Relaxed structures: Pnma Ni3B(010) on R-3m Sb(0001)

3 cells of Ni3B(010) on 4 of Sb(0001), with [001] along [1-210]; the film is strained by +0.1% and −2.7% in the plane and +1.7% along its normal. The learned potential PET-MAD placed the film on the substrate, for up to three pairs of terminations. DFT then relaxed up to 6 Å on each side of the interface, with the rest of the substrate held and the rest of the film rigid, and the same atoms of each slab alone.

The interface (24 B, 72 Ni and 32 Sb atoms), relaxed in r2SCAN+rVV10:
128
Lattice="4.3296 0 0 0 14.9984 0 0 0 40.32" pbc="T T F"
Sb 0.001 0.005 6.796
Sb 2.166 3.755 6.796
Sb 0.001 7.504 6.796
Sb 2.166 11.254 6.796
Sb 2.168 1.255 8.298
Sb 0.003 5.004 8.298
Sb 2.168 8.754 8.298
Sb 0.003 12.503 8.298
Sb 0.005 2.503 10.617
Sb 2.17 6.253 10.617
Sb 0.005 10.002 10.617
Sb 2.17 13.752 10.617
Sb 0 0 12.107
Sb 2.165 3.75 12.107
Sb 0 7.499 12.107
Sb 2.165 11.249 12.107
Sb 2.165 1.25 14.369
Sb 0 5 14.369
Sb 2.165 8.749 14.369
Sb 0 12.499 14.369
Sb 0.003 2.516 15.894
Sb 2.138 6.258 15.869
Sb 2.162 13.752 15.899
Sb 0.007 10.05 16.021
Sb 0.016 7.519 17.791
Sb 2.213 11.173 17.944
Sb 2.114 8.618 19.404
Sb 2.325 3.776 19.46
Sb 3.19 13.928 20.133
Sb 0.122 1.623 20.155
Sb 4.22 6.007 20.292
Sb 0.063 11.146 20.252
Ni 2.069 7.022 21.447
Ni 2.195 2.146 21.463
Ni 2.06 12.064 21.521
Ni 1.232 14.622 21.47
Ni 1.384 4.552 21.605
Ni 1.352 9.496 21.603
Ni 4.231 12.761 22.345
Ni 3.441 0.262 22.396
Ni 4.233 7.686 22.379
Ni 3.463 10.242 22.411
Ni 4.329 2.737 22.462
Ni 3.463 5.222 22.504
Ni 1.23 1.013 23.587
Ni 2.233 3.5 23.647
Ni 1.226 6.022 23.629
Ni 2.216 8.493 23.63
B 0.355 9.199 23.589
Ni 1.21 11.002 23.599
B 3.056 11.729 23.641
Ni 2.202 13.521 23.581
B 0.362 14.231 23.604
B 3.072 1.73 23.665
B 0.395 4.231 23.693
B 3.069 6.723 23.697
Ni 3.511 0.231 24.881
Ni 4.281 2.732 24.911
Ni 3.507 5.236 24.931
Ni 4.289 7.747 24.887
Ni 3.505 10.228 24.878
Ni 4.275 12.743 24.856
Ni 2.116 2.033 25.703
Ni 1.34 4.545 25.707
Ni 2.123 7.052 25.707
Ni 1.34 9.551 25.698
Ni 2.116 12.046 25.685
Ni 1.341 14.541 25.692
B 2.542 0.559 26.952
Ni 0.071 1.275 26.953
B 0.921 3.06 26.953
Ni 3.392 3.776 26.953
B 2.542 5.559 26.952
Ni 0.071 6.274 26.953
B 0.921 8.059 26.953
Ni 3.392 8.775 26.953
B 2.542 10.558 26.952
Ni 0.071 11.274 26.953
B 0.921 13.059 26.953
Ni 3.392 13.774 26.953
Ni 2.134 2.048 28.202
Ni 1.328 4.547 28.203
Ni 2.134 7.048 28.202
Ni 1.328 9.547 28.203
Ni 2.134 12.047 28.202
Ni 1.328 14.546 28.203
Ni 3.492 0.212 29.027
Ni 4.299 2.712 29.027
Ni 3.492 5.212 29.027
Ni 4.299 7.712 29.027
Ni 3.492 10.211 29.027
Ni 4.299 12.711 29.027
Ni 1.233 0.992 30.281
B 3.075 1.708 30.254
Ni 2.228 3.492 30.282
B 0.385 4.208 30.256
Ni 1.233 5.991 30.281
B 3.075 6.708 30.254
Ni 2.228 8.492 30.282
B 0.385 9.207 30.256
Ni 1.233 10.991 30.281
B 3.075 11.707 30.254
Ni 2.228 13.491 30.282
B 0.385 14.207 30.256
Ni 3.482 0.228 31.495
Ni 4.307 2.727 31.495
Ni 3.482 5.228 31.495
Ni 4.307 7.727 31.495
Ni 3.482 10.227 31.495
Ni 4.307 12.726 31.495
Ni 2.147 2.073 32.413
Ni 1.313 4.572 32.413
Ni 2.147 7.072 32.413
Ni 1.313 9.572 32.413
Ni 2.147 12.072 32.413
Ni 1.313 14.571 32.413
B 2.643 0.546 33.411
B 0.817 3.046 33.413
B 2.643 5.546 33.411
B 0.817 8.046 33.413
B 2.643 10.545 33.411
B 0.817 13.045 33.413
Ni 0.095 1.271 33.566
Ni 3.366 3.77 33.566
Ni 0.095 6.27 33.566
Ni 3.366 8.77 33.566
Ni 0.095 11.27 33.566
Ni 3.366 13.769 33.566

The strained slab of Pnma Ni3B(010) alone (24 B and 72 Ni atoms), relaxed in r2SCAN+rVV10:
96
Lattice="4.3296 0 0 0 14.9984 0 0 0 25.6" pbc="T T F"
Ni 2.066 2.041 6.868
Ni 1.384 4.54 6.868
Ni 2.067 7.041 6.867
Ni 1.385 9.54 6.867
Ni 2.067 12.041 6.868
Ni 1.385 14.539 6.868
Ni 3.541 0.25 7.466
Ni 4.239 2.748 7.463
Ni 3.54 5.249 7.466
Ni 4.24 7.747 7.464
Ni 3.541 10.249 7.466
Ni 4.24 12.747 7.464
B 3.086 1.714 8.735
B 0.368 4.213 8.731
B 3.087 6.713 8.735
B 0.368 9.212 8.732
B 3.087 11.713 8.735
B 0.368 14.212 8.732
Ni 1.198 1.023 8.802
Ni 2.257 3.523 8.802
Ni 1.198 6.022 8.801
Ni 2.257 8.523 8.802
Ni 1.198 11.022 8.801
Ni 2.258 13.523 8.802
Ni 3.502 0.246 10.022
Ni 4.286 2.747 10.021
Ni 3.502 5.246 10.022
Ni 4.286 7.746 10.021
Ni 3.502 10.245 10.022
Ni 4.286 12.745 10.021
Ni 2.123 2.054 10.844
Ni 1.336 4.554 10.844
Ni 2.123 7.054 10.844
Ni 1.336 9.554 10.844
Ni 2.123 12.053 10.844
Ni 1.335 14.553 10.845
B 2.541 0.568 12.09
Ni 0.07 1.283 12.092
B 0.92 3.068 12.091
Ni 3.391 3.784 12.092
B 2.541 5.567 12.09
Ni 0.07 6.283 12.092
B 0.92 8.067 12.091
Ni 3.391 8.783 12.092
B 2.541 10.567 12.09
Ni 0.07 11.282 12.092
B 0.92 13.067 12.091
Ni 3.391 13.783 12.092
Ni 2.133 2.056 13.341
Ni 1.327 4.556 13.341
Ni 2.133 7.056 13.341
Ni 1.327 9.555 13.341
Ni 2.133 12.055 13.341
Ni 1.327 14.555 13.341
Ni 3.491 0.221 14.166
Ni 4.298 2.72 14.166
Ni 3.491 5.22 14.166
Ni 4.298 7.72 14.166
Ni 3.491 10.22 14.166
Ni 4.298 12.719 14.166
Ni 1.232 1 15.42
B 3.074 1.717 15.393
Ni 2.227 3.501 15.421
B 0.384 4.216 15.395
Ni 1.232 5.999 15.42
B 3.074 6.716 15.393
Ni 2.227 8.5 15.421
B 0.384 9.216 15.395
Ni 1.232 10.999 15.42
B 3.074 11.716 15.393
Ni 2.227 13.499 15.421
B 0.384 14.215 15.395
Ni 3.481 0.236 16.633
Ni 4.306 2.735 16.633
Ni 3.481 5.236 16.633
Ni 4.306 7.735 16.633
Ni 3.481 10.235 16.633
Ni 4.306 12.734 16.633
Ni 2.146 2.081 17.551
Ni 1.312 4.58 17.551
Ni 2.146 7.081 17.551
Ni 1.312 9.58 17.551
Ni 2.146 12.08 17.551
Ni 1.312 14.579 17.551
B 2.642 0.555 18.55
B 2.642 5.554 18.55
B 2.642 10.554 18.55
B 0.816 3.054 18.552
B 0.816 8.054 18.552
B 0.816 13.053 18.552
Ni 0.094 1.279 18.704
Ni 3.365 3.779 18.705
Ni 0.094 6.279 18.704
Ni 3.365 8.778 18.705
Ni 0.094 11.278 18.704
Ni 3.365 13.778 18.705

The interface (24 B, 72 Ni and 32 Sb atoms), relaxed in r2SCAN+rVV10:
128
Lattice="4.3296 0 0 0 14.9984 0 0 0 40.32" pbc="T T F"
Sb 0.001 0.005 6.611
Sb 2.166 3.755 6.611
Sb 0.001 7.504 6.611
Sb 2.166 11.254 6.611
Sb 2.168 1.255 8.112
Sb 0.003 5.004 8.112
Sb 2.168 8.754 8.112
Sb 0.003 12.503 8.112
Sb 0.005 2.503 10.432
Sb 2.17 6.253 10.432
Sb 0.005 10.002 10.432
Sb 2.17 13.752 10.432
Sb 0 0 11.922
Sb 2.165 3.75 11.922
Sb 0 7.499 11.922
Sb 2.165 11.249 11.922
Sb 2.165 1.25 14.184
Sb 0 5 14.184
Sb 2.165 8.749 14.184
Sb 0 12.499 14.184
Sb 2.171 6.255 15.681
Sb 4.322 10.008 15.707
Sb 2.124 13.783 15.697
Sb 0.017 2.554 15.806
Sb 2.36 3.769 17.713
Sb 4.143 0.065 17.845
Sb 1.525 6.37 19.233
Sb 1.593 11.184 19.244
Sb 1.917 1.371 19.284
Sb 3.671 8.603 20.11
Sb 3.63 13.199 20.081
Sb 4.154 4.191 20.311
Ni 2.297 0.117 21.445
Ni 2.164 5.163 21.426
Ni 1.497 7.646 21.427
Ni 2.169 10.144 21.436
Ni 1.456 12.607 21.393
Ni 1.473 2.575 21.457
Ni 3.547 8.376 22.646
Ni 3.555 13.373 22.644
Ni 0.208 0.864 22.675
B 2.695 1.565 22.734
Ni 3.519 3.37 22.669
Ni 0.168 5.875 22.659
B 2.655 6.594 22.724
Ni 0.172 10.871 22.682
B 2.656 11.578 22.718
B 1.081 14.093 22.71
B 1.065 4.065 22.767
B 1.051 9.091 22.76
Ni 2.273 0.079 23.942
Ni 1.482 2.572 23.945
Ni 2.265 5.092 23.933
Ni 1.464 7.581 23.942
Ni 2.279 10.086 23.937
Ni 1.469 12.592 23.922
Ni 3.65 1.899 24.747
Ni 0.101 4.401 24.748
Ni 3.632 6.91 24.75
Ni 3.634 11.914 24.745
Ni 0.106 9.404 24.757
Ni 0.105 14.401 24.753
B 3.223 0.421 26.001
Ni 1.362 1.124 26.014
B 0.518 2.921 26.003
Ni 2.382 3.625 26.001
B 3.219 5.423 26
Ni 1.353 6.122 26.009
B 0.515 7.921 26.002
Ni 2.378 8.629 26.006
B 3.22 10.425 25.995
Ni 1.358 11.129 26.007
B 0.515 12.921 26
Ni 2.378 13.623 26.004
Ni 3.628 1.912 27.249
Ni 0.104 4.412 27.249
Ni 3.628 6.912 27.249
Ni 0.104 9.412 27.249
Ni 3.628 11.911 27.249
Ni 0.104 14.411 27.249
Ni 2.269 0.077 28.074
Ni 1.462 2.577 28.074
Ni 2.269 5.077 28.074
Ni 1.462 7.576 28.074
Ni 2.269 10.076 28.074
Ni 1.462 12.576 28.074
Ni 0.206 0.858 29.303
B 2.68 1.569 29.318
Ni 3.525 3.357 29.302
B 1.05 4.068 29.318
Ni 0.206 5.857 29.303
B 2.68 6.568 29.318
Ni 3.525 8.357 29.302
B 1.05 9.068 29.318
Ni 0.206 10.857 29.303
B 2.68 11.568 29.318
Ni 3.525 13.356 29.302
B 1.05 14.067 29.318
Ni 2.268 0.076 30.565
Ni 1.462 2.576 30.565
Ni 2.268 5.076 30.565
Ni 1.462 7.576 30.565
Ni 2.268 10.075 30.565
Ni 1.462 12.575 30.565
Ni 3.622 1.909 31.341
Ni 0.108 4.409 31.341
Ni 3.622 6.908 31.341
Ni 0.108 9.409 31.341
Ni 3.622 11.908 31.341
Ni 0.108 14.408 31.341
B 3.223 0.402 32.58
B 0.503 2.904 32.584
B 3.223 5.401 32.58
B 0.503 7.903 32.584
B 3.223 10.4 32.58
B 0.503 12.902 32.584
Ni 1.393 1.125 32.664
Ni 2.334 3.622 32.665
Ni 1.393 6.125 32.664
Ni 2.334 8.622 32.665
Ni 1.393 11.124 32.664
Ni 2.334 13.621 32.665
Ni 3.647 1.891 33.764
Ni 0.077 4.394 33.765
Ni 3.647 6.891 33.764
Ni 0.077 9.394 33.765
Ni 3.647 11.89 33.764
Ni 0.077 14.393 33.765

The strained slab of Pnma Ni3B(010) alone (24 B and 72 Ni atoms), relaxed in r2SCAN+rVV10:
96
Lattice="4.3296 0 0 0 14.9984 0 0 0 25.6" pbc="T T F"
Ni 2.255 0.11 6.665
Ni 1.483 2.608 6.665
Ni 2.254 5.108 6.665
Ni 1.482 7.608 6.665
Ni 2.254 10.107 6.665
Ni 1.483 12.607 6.665
Ni 0.18 0.875 7.787
B 2.677 1.595 7.849
Ni 3.557 3.375 7.787
B 1.06 4.094 7.848
Ni 0.179 5.874 7.787
B 2.676 6.594 7.848
Ni 3.557 8.374 7.787
B 1.059 9.094 7.848
Ni 0.18 10.874 7.787
B 2.677 11.594 7.847
Ni 3.557 13.373 7.787
B 1.06 14.093 7.847
Ni 2.261 0.091 9.104
Ni 1.474 2.591 9.104
Ni 2.262 5.09 9.104
Ni 1.475 7.59 9.104
Ni 2.262 10.09 9.104
Ni 1.475 12.59 9.104
Ni 3.64 1.908 9.886
Ni 0.097 4.409 9.886
Ni 3.64 6.908 9.887
Ni 0.097 9.408 9.886
Ni 3.64 11.908 9.886
Ni 0.097 14.407 9.886
B 3.222 0.425 11.145
Ni 1.359 1.13 11.149
B 0.516 2.925 11.144
Ni 2.379 3.629 11.149
B 3.222 5.425 11.145
Ni 1.359 6.129 11.149
B 0.516 7.925 11.144
Ni 2.379 8.629 11.149
B 3.222 10.424 11.145
Ni 1.359 11.129 11.149
B 0.516 12.924 11.145
Ni 2.379 13.628 11.149
Ni 3.631 1.916 12.389
Ni 0.108 4.416 12.389
Ni 3.631 6.915 12.389
Ni 0.108 9.415 12.389
Ni 3.631 11.915 12.389
Ni 0.108 14.415 12.389
Ni 2.272 0.081 13.214
Ni 1.466 2.58 13.214
Ni 2.272 5.08 13.214
Ni 1.466 7.58 13.214
Ni 2.272 10.08 13.214
Ni 1.466 12.579 13.214
Ni 0.21 0.862 14.443
Ni 3.529 3.361 14.443
Ni 0.21 5.861 14.443
Ni 3.529 8.361 14.443
Ni 0.21 10.861 14.443
Ni 3.529 13.36 14.443
B 2.684 1.573 14.459
B 1.053 4.072 14.458
B 2.684 6.572 14.459
B 1.053 9.072 14.458
B 2.684 11.571 14.459
B 1.053 14.071 14.458
Ni 2.271 0.08 15.705
Ni 1.466 2.58 15.706
Ni 2.271 5.08 15.705
Ni 1.466 7.579 15.706
Ni 2.271 10.079 15.705
Ni 1.466 12.579 15.706
Ni 3.625 1.912 16.481
Ni 0.111 4.413 16.481
Ni 3.625 6.912 16.481
Ni 0.111 9.412 16.481
Ni 3.625 11.911 16.481
Ni 0.111 14.412 16.481
B 3.227 0.405 17.72
B 0.506 2.907 17.724
B 3.227 5.405 17.72
B 0.506 7.907 17.724
B 3.227 10.404 17.72
B 0.506 12.906 17.724
Ni 1.397 1.129 17.804
Ni 2.337 3.626 17.806
Ni 1.397 6.128 17.804
Ni 2.337 8.625 17.806
Ni 1.397 11.128 17.804
Ni 2.337 13.625 17.806
Ni 3.65 1.895 18.904
Ni 0.08 4.398 18.905
Ni 3.65 6.894 18.904
Ni 0.08 9.398 18.905
Ni 3.65 11.894 18.904
Ni 0.08 14.397 18.905

The interface (24 B, 72 Ni and 32 Sb atoms), relaxed in r2SCAN+rVV10:
128
Lattice="4.3296 0 0 0 14.9984 0 0 0 40.32" pbc="T T F"
Sb 0.001 0.005 6.768
Sb 2.166 3.755 6.768
Sb 0.001 7.504 6.768
Sb 2.166 11.254 6.768
Sb 2.168 1.255 8.27
Sb 0.003 5.004 8.27
Sb 2.168 8.754 8.27
Sb 0.003 12.503 8.27
Sb 0.005 2.503 10.589
Sb 2.17 6.253 10.589
Sb 0.005 10.002 10.589
Sb 2.17 13.752 10.589
Sb 0 0 12.079
Sb 2.165 3.75 12.079
Sb 0 7.499 12.079
Sb 2.165 11.249 12.079
Sb 2.165 1.25 14.341
Sb 0 5 14.341
Sb 2.165 8.749 14.341
Sb 0 12.499 14.341
Sb 0.027 2.51 15.852
Sb 2.163 6.309 15.933
Sb 4.322 10.023 15.872
Sb 2.152 13.724 15.894
Sb 4.31 0.08 17.937
Sb 2.188 3.778 17.927
Sb 4.318 7.444 17.951
Sb 2.259 11.132 18.247
Sb 2.092 1.341 19.443
Sb 0.12 4.994 19.497
Sb 0.088 12.575 19.568
Sb 2.126 8.435 19.985
Ni 1.135 6.442 21.611
Ni 0.005 8.906 21.62
Ni 1.172 1.467 21.728
Ni 0.029 3.965 21.742
Ni 1.087 11.503 21.734
Ni 0.015 13.944 21.736
B 3.678 2.15 21.948
B 1.838 4.653 21.995
B 3.652 7.127 21.965
B 1.752 9.716 22.009
B 3.609 12.165 22.005
B 1.828 14.662 21.984
Ni 3.172 0.638 22.992
Ni 2.367 3.144 22.989
Ni 3.121 5.653 23.009
Ni 2.345 8.144 22.99
Ni 3.144 10.618 22.963
Ni 2.309 13.15 23.01
Ni 0.196 7.454 23.833
Ni 0.203 2.464 23.855
Ni 0.964 4.959 23.858
Ni 0.963 9.955 23.859
Ni 0.149 12.458 23.887
Ni 0.985 14.982 23.861
B 4.093 0.995 25.124
Ni 2.243 1.699 25.087
B 1.401 3.494 25.126
Ni 3.258 4.191 25.093
B 4.088 5.995 25.112
Ni 2.229 6.691 25.095
B 1.394 8.487 25.115
Ni 3.252 9.188 25.082
B 4.084 10.987 25.139
Ni 2.228 11.688 25.088
B 1.394 13.492 25.114
Ni 3.256 14.195 25.099
Ni 0.18 7.484 26.347
Ni 0.186 2.483 26.356
Ni 0.977 4.987 26.355
Ni 0.975 9.976 26.353
Ni 0.186 12.484 26.365
Ni 0.982 14.983 26.354
Ni 3.149 0.664 27.17
Ni 2.342 3.163 27.171
Ni 3.149 5.663 27.17
Ni 2.342 8.163 27.171
Ni 3.149 10.663 27.17
Ni 2.342 13.162 27.171
Ni 1.085 1.437 28.421
B 3.555 2.152 28.422
Ni 0.078 3.935 28.421
B 1.937 4.651 28.421
Ni 1.085 6.436 28.421
B 3.555 7.152 28.422
Ni 0.078 8.935 28.421
B 1.937 9.651 28.421
Ni 1.085 11.435 28.421
B 3.555 12.151 28.422
Ni 0.078 13.934 28.421
B 1.937 14.65 28.421
Ni 3.149 0.659 29.663
Ni 2.342 3.159 29.663
Ni 3.149 5.658 29.663
Ni 2.342 8.158 29.663
Ni 3.149 10.658 29.663
Ni 2.342 13.158 29.663
Ni 0.178 2.486 30.478
Ni 0.984 4.986 30.479
Ni 0.178 7.485 30.478
Ni 0.984 9.986 30.479
Ni 0.178 12.485 30.478
Ni 0.984 14.985 30.479
Ni 2.214 1.706 31.693
Ni 3.276 4.203 31.694
Ni 2.214 6.705 31.693
Ni 3.276 9.203 31.694
Ni 2.214 11.704 31.693
Ni 3.276 14.202 31.694
B 4.103 1.013 31.755
B 1.383 3.514 31.757
B 4.103 6.013 31.755
B 1.383 8.513 31.757
B 4.103 11.012 31.755
B 1.383 13.513 31.757
Ni 0.232 2.477 33.033
Ni 0.926 4.979 33.032
Ni 0.232 7.476 33.033
Ni 0.926 9.978 33.032
Ni 0.232 12.476 33.033
Ni 0.926 14.977 33.032
Ni 3.082 0.688 33.615
Ni 2.404 3.187 33.615
Ni 3.082 5.687 33.615
Ni 2.404 8.187 33.615
Ni 3.082 10.687 33.615
Ni 2.404 13.186 33.615

The strained slab of Pnma Ni3B(010) alone (24 B and 72 Ni atoms), relaxed in r2SCAN+rVV10:
96
Lattice="4.3296 0 0 0 14.9984 0 0 0 25.6" pbc="T T F"
Ni 1.131 1.449 6.896
Ni 0.049 3.948 6.896
Ni 1.131 6.448 6.896
Ni 0.049 8.948 6.896
Ni 1.131 11.448 6.896
Ni 0.049 13.947 6.896
B 3.67 2.153 7.017
B 1.84 4.653 7.016
B 3.67 7.153 7.017
B 1.84 9.652 7.017
B 3.67 12.152 7.017
B 1.84 14.652 7.017
Ni 3.168 0.631 8.033
Ni 2.341 3.131 8.033
Ni 3.168 5.631 8.033
Ni 2.341 8.131 8.033
Ni 3.168 10.63 8.033
Ni 2.341 13.13 8.033
Ni 0.177 2.467 8.956
Ni 1.003 4.967 8.956
Ni 0.176 7.467 8.956
Ni 1.003 9.967 8.956
Ni 0.177 12.466 8.956
Ni 1.003 14.966 8.956
B 4.102 0.99 10.207
Ni 2.247 1.696 10.164
B 1.407 3.489 10.207
Ni 3.262 4.195 10.164
B 4.102 5.989 10.207
Ni 2.247 6.695 10.164
B 1.407 8.489 10.207
Ni 3.262 9.195 10.164
B 4.102 10.988 10.207
Ni 2.247 11.694 10.164
B 1.407 13.488 10.207
Ni 3.262 14.194 10.164
Ni 0.192 2.483 11.444
Ni 0.988 4.983 11.445
Ni 0.192 7.483 11.444
Ni 0.988 9.983 11.445
Ni 0.192 12.482 11.444
Ni 0.988 14.982 11.445
Ni 3.158 0.662 12.251
Ni 2.351 3.161 12.251
Ni 3.158 5.661 12.251
Ni 2.351 8.161 12.251
Ni 3.158 10.661 12.251
Ni 2.351 13.16 12.251
Ni 1.094 1.435 13.502
B 3.564 2.15 13.503
Ni 0.087 3.933 13.502
B 1.946 4.649 13.502
Ni 1.094 6.434 13.502
B 3.564 7.15 13.503
Ni 0.087 8.933 13.502
B 1.946 9.649 13.502
Ni 1.094 11.433 13.502
B 3.564 12.149 13.503
Ni 0.087 13.932 13.502
B 1.946 14.648 13.502
Ni 3.158 0.657 14.744
Ni 2.351 3.157 14.744
Ni 3.158 5.656 14.744
Ni 2.351 8.156 14.744
Ni 3.158 10.656 14.744
Ni 2.351 13.156 14.744
Ni 0.187 2.484 15.559
Ni 0.993 4.984 15.559
Ni 0.187 7.483 15.559
Ni 0.993 9.984 15.559
Ni 0.187 12.483 15.559
Ni 0.993 14.983 15.559
B 4.112 1.011 16.835
Ni 2.223 1.704 16.774
B 1.392 3.512 16.838
Ni 3.285 4.201 16.775
B 4.112 6.011 16.835
Ni 2.223 6.703 16.774
B 1.392 8.511 16.838
Ni 3.285 9.201 16.775
B 4.112 11.01 16.835
Ni 2.223 11.702 16.774
B 1.392 13.511 16.838
Ni 3.285 14.2 16.775
Ni 0.241 2.475 18.113
Ni 0.935 4.977 18.113
Ni 0.241 7.474 18.113
Ni 0.935 9.976 18.113
Ni 0.241 12.473 18.113
Ni 0.935 14.976 18.113
Ni 3.091 0.686 18.695
Ni 2.413 3.185 18.696
Ni 3.091 5.685 18.695
Ni 2.413 8.185 18.696
Ni 3.091 10.685 18.695
Ni 2.413 13.184 18.696
